Relaxed structures: P63/mmc Mg(0001) on Pm-3n Nb3Pt(111)

16 cells of Mg(0001) on 3 of Nb3Pt(111), with [2-1-10] along [1-21]; the film is strained by +0.6% and +0.6% in the plane and −0.1% along its normal. The learned potential PET-MAD placed the film on the substrate, for up to three pairs of terminations. DFT then relaxed up to 6 Å on each side of the interface, with the rest of the substrate held and the rest of the film rigid, and the same atoms of each slab alone.

The interface (Mg80Nb72Pt24), relaxed in r2SCAN+rVV10:
176
Lattice="0 12.6371 0 -10.9441 -6.3186 0 0 0 36" pbc="T T F"
Nb -7.931 -1.613 6.574
Nb -5.584 0.264 6.576
Nb -8.376 1.357 6.578
Nb -1.08 1.357 6.578
Nb -4.283 4.706 6.574
Nb -9.232 6.582 6.576
Nb -1.936 6.582 6.576
Nb -4.728 7.675 6.578
Nb -0.635 11.024 6.574
Pt -7.3 -4.213 7.182
Pt -3.652 2.106 7.182
Pt -0.004 8.424 7.182
Nb -10.137 -3.703 7.817
Nb -5.447 -2.011 7.819
Nb -9.959 -0.599 7.811
Nb -2.663 -0.599 7.811
Nb -6.489 2.616 7.817
Nb -9.095 4.307 7.819
Nb -1.799 4.307 7.819
Nb -6.311 5.72 7.811
Nb -2.841 8.934 7.817
Pt -10.941 -6.316 8.815
Pt -7.293 0.003 8.815
Pt -3.645 6.321 8.815
Nb -8.253 -2.637 9.322
Nb -4.532 0.491 9.32
Nb -9.111 2.147 9.322
Nb -1.815 2.147 9.322
Nb -4.605 3.681 9.322
Nb -8.18 6.81 9.32
Nb -0.884 6.81 9.32
Nb -5.463 8.466 9.322
Nb -0.957 10 9.322
Pt -3.65 -2.105 10.106
Pt -7.298 4.213 10.106
Pt -0.002 4.213 10.106
Nb -10.014 -4.712 10.845
Nb -9.154 0.003 10.846
Nb -1.858 0.003 10.846
Nb -6.366 1.607 10.845
Nb -5.506 6.322 10.846
Nb -2.718 7.926 10.845
Nb -6.373 -1.609 10.85
Nb -10.021 4.71 10.85
Nb -2.724 4.71 10.85
Pt -7.296 -4.212 11.559
Pt -3.648 2.106 11.559
Pt 0 8.425 11.559
Nb -9.098 -2.084 12.325
Nb -4.588 -0.514 12.322
Nb -8.204 2.597 12.324
Nb -0.917 2.622 12.318
Nb -5.44 4.219 12.325
Nb -8.213 5.801 12.318
Nb -0.936 5.821 12.324
Nb -4.574 8.912 12.324
Nb -1.817 10.532 12.318
Pt -7.298 0.001 13.062
Pt -0.002 0.005 13.051
Pt -3.648 6.32 13.082
Nb -9.121 -4.211 13.808
Nb -6.393 -2.621 13.844
Nb -10.022 0.535 13.849
Nb -2.74 0.528 13.817
Nb -5.472 2.091 13.842
Nb -10.027 3.691 13.81
Nb -1.842 8.402 13.849
Nb -2.749 3.719 13.851
Nb -6.355 6.844 13.856
Pt -3.683 -2.118 14.447
Pt -10.939 -2.072 14.453
Pt -7.268 4.191 14.452
Nb -9.062 6.335 15.245
Nb -0.932 10.994 15.242
Nb -0.955 1.629 15.256
Nb -8.189 -1.579 15.359
Nb -5.492 0.022 15.358
Nb -8.214 1.555 15.362
Nb -4.573 4.73 15.359
Nb -1.809 6.321 15.354
Nb -4.561 7.916 15.36
Pt -7.285 -4.194 16.045
Pt -10.942 2.081 16.048
Pt -3.682 2.122 16.05
Nb -10.073 -3.632 16.61
Nb -2.77 -0.576 16.595
Nb -9.065 4.218 16.602
Nb -6.464 5.676 16.748
Nb -5.332 -2.036 16.791
Nb -10.042 -0.676 16.786
Nb -6.511 2.716 16.796
Nb -1.699 4.208 16.755
Nb -2.784 9.084 16.752
Pt -0.007 -0.004 17.209
Pt -3.646 6.321 17.504
Pt -7.305 -0.007 17.607
Mg -4.338 3.645 18.233
Mg -0.987 7.072 18.223
Mg -5.642 8.24 18.202
Mg -8.001 -2.524 18.27
Mg -4.768 0.658 18.258
Mg -1.944 1.74 18.315
Mg -9.124 1.872 18.264
Mg -8.477 7.121 18.316
Mg -0.521 10.102 18.334
Mg -10.828 -2.687 19.25
Mg -7.853 4.392 19.227
Mg -3.177 -1.655 19.251
Mg -2.385 5.093 19.642
Mg -5.359 5.851 19.636
Mg -3.227 8.076 19.621
Mg -0.001 0.038 19.732
Mg -6.094 -1.467 20.151
Mg -9.171 -0.295 20.151
Mg -6.61 1.786 20.177
Mg -6.341 8.015 21.548
Mg -8.97 -3.128 21.634
Mg -3.761 0.196 21.605
Mg -9.235 3.061 21.596
Mg -3.767 3.233 21.604
Mg -0.897 7.849 21.566
Mg -0.965 1.762 21.852
Mg -9.006 6.329 21.863
Mg -1.031 11.014 21.862
Mg -6.503 4.567 21.984
Mg -0.676 4.815 21.98
Mg -3.663 6.365 22.031
Mg -3.808 9.708 21.978
Mg -8.226 -4.685 24.401
Mg -5.49 -3.105 24.401
Mg -8.226 -1.526 24.401
Mg -2.754 -1.526 24.401
Mg -5.49 0.054 24.401
Mg -0.018 0.054 24.401
Mg -8.226 1.634 24.401
Mg -2.754 1.634 24.401
Mg -5.49 3.213 24.401
Mg -0.018 3.213 24.401
Mg -8.226 4.793 24.401
Mg -2.754 4.793 24.401
Mg -5.49 6.372 24.401
Mg -0.018 6.372 24.401
Mg -2.754 7.952 24.401
Mg -0.018 9.532 24.401
Mg -9.136 -3.106 26.991
Mg -6.401 -1.527 26.991
Mg -9.136 0.053 26.991
Mg -3.664 0.053 26.991
Mg -6.401 1.632 26.991
Mg -0.928 1.633 26.991
Mg -9.136 3.212 26.991
Mg -3.664 3.212 26.991
Mg -6.401 4.792 26.991
Mg -0.928 4.792 26.991
Mg -9.136 6.371 26.991
Mg -3.664 6.371 26.991
Mg -6.401 7.951 26.991
Mg -0.928 7.951 26.991
Mg -3.664 9.531 26.991
Mg -0.928 11.11 26.991
Mg -8.226 -4.686 29.602
Mg -5.489 -3.107 29.602
Mg -8.226 -1.527 29.602
Mg -2.753 -1.527 29.602
Mg -5.489 0.052 29.602
Mg -0.018 0.052 29.602
Mg -8.226 1.632 29.602
Mg -2.753 1.632 29.602
Mg -5.489 3.212 29.602
Mg -0.018 3.212 29.602
Mg -8.226 4.791 29.602
Mg -2.753 4.791 29.602
Mg -5.489 6.371 29.602
Mg -0.018 6.371 29.602
Mg -2.753 7.951 29.602
Mg -0.018 9.53 29.602

The strained slab of P63/mmc Mg(0001) alone (Mg80), relaxed in r2SCAN+rVV10:
80
Lattice="0 12.6371 0 -10.9441 -6.3186 0 0 0 24" pbc="T T F"
Mg -8.301 -4.626 6.804
Mg -5.564 -3.045 6.802
Mg -8.3 -1.466 6.803
Mg -2.826 -1.466 6.804
Mg -5.562 0.114 6.804
Mg -0.092 0.112 6.802
Mg -8.298 1.692 6.804
Mg -2.827 1.692 6.804
Mg -5.564 3.274 6.802
Mg -0.092 3.272 6.803
Mg -8.298 4.852 6.804
Mg -2.827 4.855 6.803
Mg -5.563 6.432 6.806
Mg -0.091 6.432 6.804
Mg -2.828 8.013 6.802
Mg -0.09 9.591 6.803
Mg -9.209 -3.044 9.413
Mg -6.474 -1.463 9.412
Mg -9.21 0.115 9.414
Mg -3.737 0.116 9.414
Mg -6.472 1.698 9.412
Mg -0.999 1.693 9.413
Mg -9.209 3.274 9.414
Mg -3.733 3.276 9.412
Mg -6.471 4.854 9.414
Mg -1 4.854 9.414
Mg -9.209 6.431 9.413
Mg -3.736 6.436 9.414
Mg -6.474 8.013 9.411
Mg -1.002 8.012 9.412
Mg -3.74 9.595 9.414
Mg -1.002 11.172 9.412
Mg -8.298 -4.625 11.997
Mg -5.562 -3.045 11.997
Mg -8.298 -1.465 11.997
Mg -2.826 -1.465 11.997
Mg -5.562 0.114 11.997
Mg -0.09 0.114 11.997
Mg -8.298 1.694 11.997
Mg -2.826 1.694 11.997
Mg -5.562 3.273 11.997
Mg -0.09 3.273 11.997
Mg -8.298 4.853 11.997
Mg -2.826 4.853 11.997
Mg -5.562 6.433 11.997
Mg -0.09 6.433 11.997
Mg -2.826 8.012 11.997
Mg -0.09 9.592 11.997
Mg -9.208 -3.046 14.588
Mg -6.472 -1.467 14.588
Mg -9.208 0.113 14.588
Mg -3.736 0.113 14.588
Mg -6.472 1.693 14.588
Mg -1 1.693 14.588
Mg -9.208 3.272 14.588
Mg -3.736 3.272 14.588
Mg -6.472 4.852 14.588
Mg -1 4.852 14.588
Mg -9.208 6.432 14.588
Mg -3.736 6.432 14.588
Mg -6.472 8.011 14.588
Mg -1 8.011 14.588
Mg -3.736 9.591 14.588
Mg -1 11.171 14.588
Mg -8.297 -4.626 17.198
Mg -5.561 -3.047 17.198
Mg -8.297 -1.467 17.198
Mg -2.825 -1.467 17.198
Mg -5.561 0.113 17.198
Mg -0.089 0.113 17.198
Mg -8.297 1.692 17.198
Mg -2.825 1.692 17.198
Mg -5.561 3.272 17.198
Mg -0.089 3.272 17.198
Mg -8.297 4.852 17.198
Mg -2.825 4.852 17.198
Mg -5.561 6.431 17.198
Mg -0.089 6.431 17.198
Mg -2.825 8.011 17.198
Mg -0.089 9.591 17.198

The interface (Mg80Nb72Pt24), relaxed in r2SCAN+rVV10:
176
Lattice="0 12.6371 0 -10.9441 -6.3186 0 0 0 38.4" pbc="T T F"
Pt -3.656 -2.105 7.622
Pt -7.304 4.213 7.622
Pt -0.008 4.213 7.622
Nb -8.043 -1.622 8.098
Nb -5.522 0.172 8.1
Nb -8.331 1.465 8.097
Nb -1.035 1.465 8.097
Nb -4.395 4.696 8.098
Nb -9.17 6.491 8.1
Nb -1.874 6.491 8.1
Nb -4.683 7.783 8.097
Nb -0.747 11.015 8.098
Pt -7.298 -4.213 8.824
Pt -3.65 2.106 8.824
Pt -0.002 8.424 8.824
Nb -10.091 -3.778 9.476
Nb -5.532 -2.01 9.477
Nb -9.921 -0.526 9.472
Nb -2.625 -0.526 9.472
Nb -6.443 2.54 9.476
Nb -9.18 4.309 9.477
Nb -1.883 4.309 9.477
Nb -6.273 5.793 9.472
Nb -2.795 8.859 9.476
Pt -10.943 -6.314 10.357
Pt -7.295 0.004 10.357
Pt -3.647 6.323 10.357
Nb -8.253 -2.64 10.954
Nb -4.529 0.495 10.952
Nb -9.114 2.151 10.953
Nb -1.818 2.151 10.953
Nb -4.605 3.678 10.954
Nb -8.177 6.814 10.952
Nb -0.881 6.814 10.952
Nb -5.466 8.469 10.953
Nb -0.957 9.997 10.954
Pt -3.649 -2.106 11.691
Pt -7.297 4.212 11.691
Pt -0.001 4.212 11.691
Nb -10.021 -4.726 12.46
Nb -6.38 -1.596 12.462
Nb -9.14 0.004 12.459
Nb -1.844 0.004 12.459
Nb -6.373 1.592 12.46
Nb -10.028 4.722 12.462
Nb -2.732 4.722 12.462
Nb -5.492 6.323 12.459
Nb -2.725 7.911 12.46
Pt -7.296 -4.212 13.168
Pt -3.648 2.106 13.168
Pt 0 8.425 13.168
Nb -9.084 -2.095 13.941
Nb -4.587 -0.494 13.945
Nb -8.217 2.597 13.929
Nb -0.921 2.613 13.932
Nb -5.43 4.21 13.934
Nb -8.212 5.822 13.925
Nb -0.924 5.821 13.941
Nb -4.579 8.92 13.943
Nb -1.805 10.529 13.929
Pt -10.943 -6.307 14.629
Pt -7.307 0.002 14.668
Pt -3.644 6.324 14.691
Nb -2.726 0.541 15.433
Nb -10.039 3.7 15.418
Nb -6.372 6.871 15.445
Nb -9.119 -4.199 15.454
Nb -6.4 -2.644 15.473
Nb -10.057 0.561 15.483
Nb -5.457 2.095 15.485
Nb -2.747 3.662 15.459
Nb -1.819 8.44 15.459
Pt -10.94 -2.098 16
Pt -3.656 -2.107 15.999
Pt -7.284 4.22 15.973
Nb -9.16 6.335 16.895
Nb -1.829 6.351 16.942
Nb -0.908 11.111 16.913
Nb -8.22 -1.522 16.953
Nb -5.535 -0.021 16.958
Nb -0.85 1.508 16.973
Nb -8.202 1.573 16.95
Nb -4.526 4.723 16.966
Nb -4.558 7.862 17.016
Pt -7.375 -4.192 17.737
Pt -3.649 1.994 17.763
Pt -10.916 2.209 17.751
Nb -1.775 3.974 18.137
Nb -5.369 -2.281 18.248
Nb -2.955 -0.645 18.235
Nb -8.925 4.133 18.18
Nb -6.549 5.807 18.177
Nb -9.996 -3.376 18.299
Nb -10.314 -0.47 18.295
Nb -6.317 2.811 18.251
Nb -2.635 9.132 18.258
Mg -7.342 0.03 19.297
Mg -3.514 6.285 19.359
Mg -8.913 6.768 19.871
Mg -0.554 10.824 19.934
Mg -1.62 1.461 19.952
Mg -4.715 0.682 20.089
Mg -9.125 2.148 20.146
Mg -4.163 3.577 20.119
Mg -5.681 7.909 20.115
Mg -7.672 -2.706 20.16
Mg -1.002 7.609 20.261
Mg -7.093 4.426 20.645
Mg -3.752 10.347 20.722
Mg -1.407 4.644 20.86
Mg -9.615 -0.61 21.077
Mg -10.198 -3.614 21.159
Mg -3.287 7.711 22.597
Mg -6.141 -0.344 22.732
Mg -0.553 -0.097 22.81
Mg -3.352 1.339 22.916
Mg -6.045 2.814 22.938
Mg -5.954 -3.396 23.003
Mg -8.873 4.485 23.034
Mg -6.013 6.101 22.971
Mg -0.628 9.332 22.965
Mg -8.793 1.352 23.2
Mg -3.406 4.558 23.155
Mg -8.669 7.573 23.168
Mg -8.742 -1.978 23.35
Mg -0.633 6.168 23.279
Mg -3.28 -1.734 23.429
Mg -0.775 2.985 23.413
Mg -9.724 -3.391 25.747
Mg -6.988 -1.811 25.747
Mg -9.724 -0.232 25.747
Mg -4.252 -0.232 25.747
Mg -6.988 1.348 25.747
Mg -1.516 1.348 25.747
Mg -9.724 2.927 25.747
Mg -4.252 2.927 25.747
Mg -6.988 4.507 25.747
Mg -1.516 4.507 25.747
Mg -9.724 6.087 25.747
Mg -4.252 6.087 25.747
Mg -6.988 7.666 25.747
Mg -1.516 7.666 25.747
Mg -4.252 9.246 25.747
Mg -1.516 10.826 25.747
Mg -8.81 -4.97 28.338
Mg -6.074 -3.39 28.338
Mg -8.81 -1.81 28.338
Mg -3.338 -1.81 28.338
Mg -6.074 -0.231 28.338
Mg -0.602 -0.231 28.338
Mg -8.81 1.349 28.338
Mg -3.338 1.349 28.338
Mg -6.074 2.929 28.338
Mg -0.602 2.929 28.338
Mg -8.81 4.508 28.338
Mg -3.338 4.508 28.338
Mg -6.074 6.088 28.338
Mg -0.602 6.088 28.338
Mg -3.338 7.667 28.338
Mg -0.602 9.247 28.338
Mg -9.722 -3.391 30.948
Mg -6.986 -1.811 30.948
Mg -9.722 -0.232 30.948
Mg -4.25 -0.232 30.948
Mg -6.986 1.348 30.948
Mg -1.514 1.348 30.948
Mg -9.722 2.927 30.948
Mg -4.25 2.928 30.948
Mg -6.986 4.507 30.948
Mg -1.514 4.507 30.948
Mg -9.722 6.087 30.948
Mg -4.25 6.087 30.948
Mg -6.986 7.666 30.948
Mg -1.514 7.666 30.948
Mg -4.25 9.246 30.948
Mg -1.514 10.826 30.948
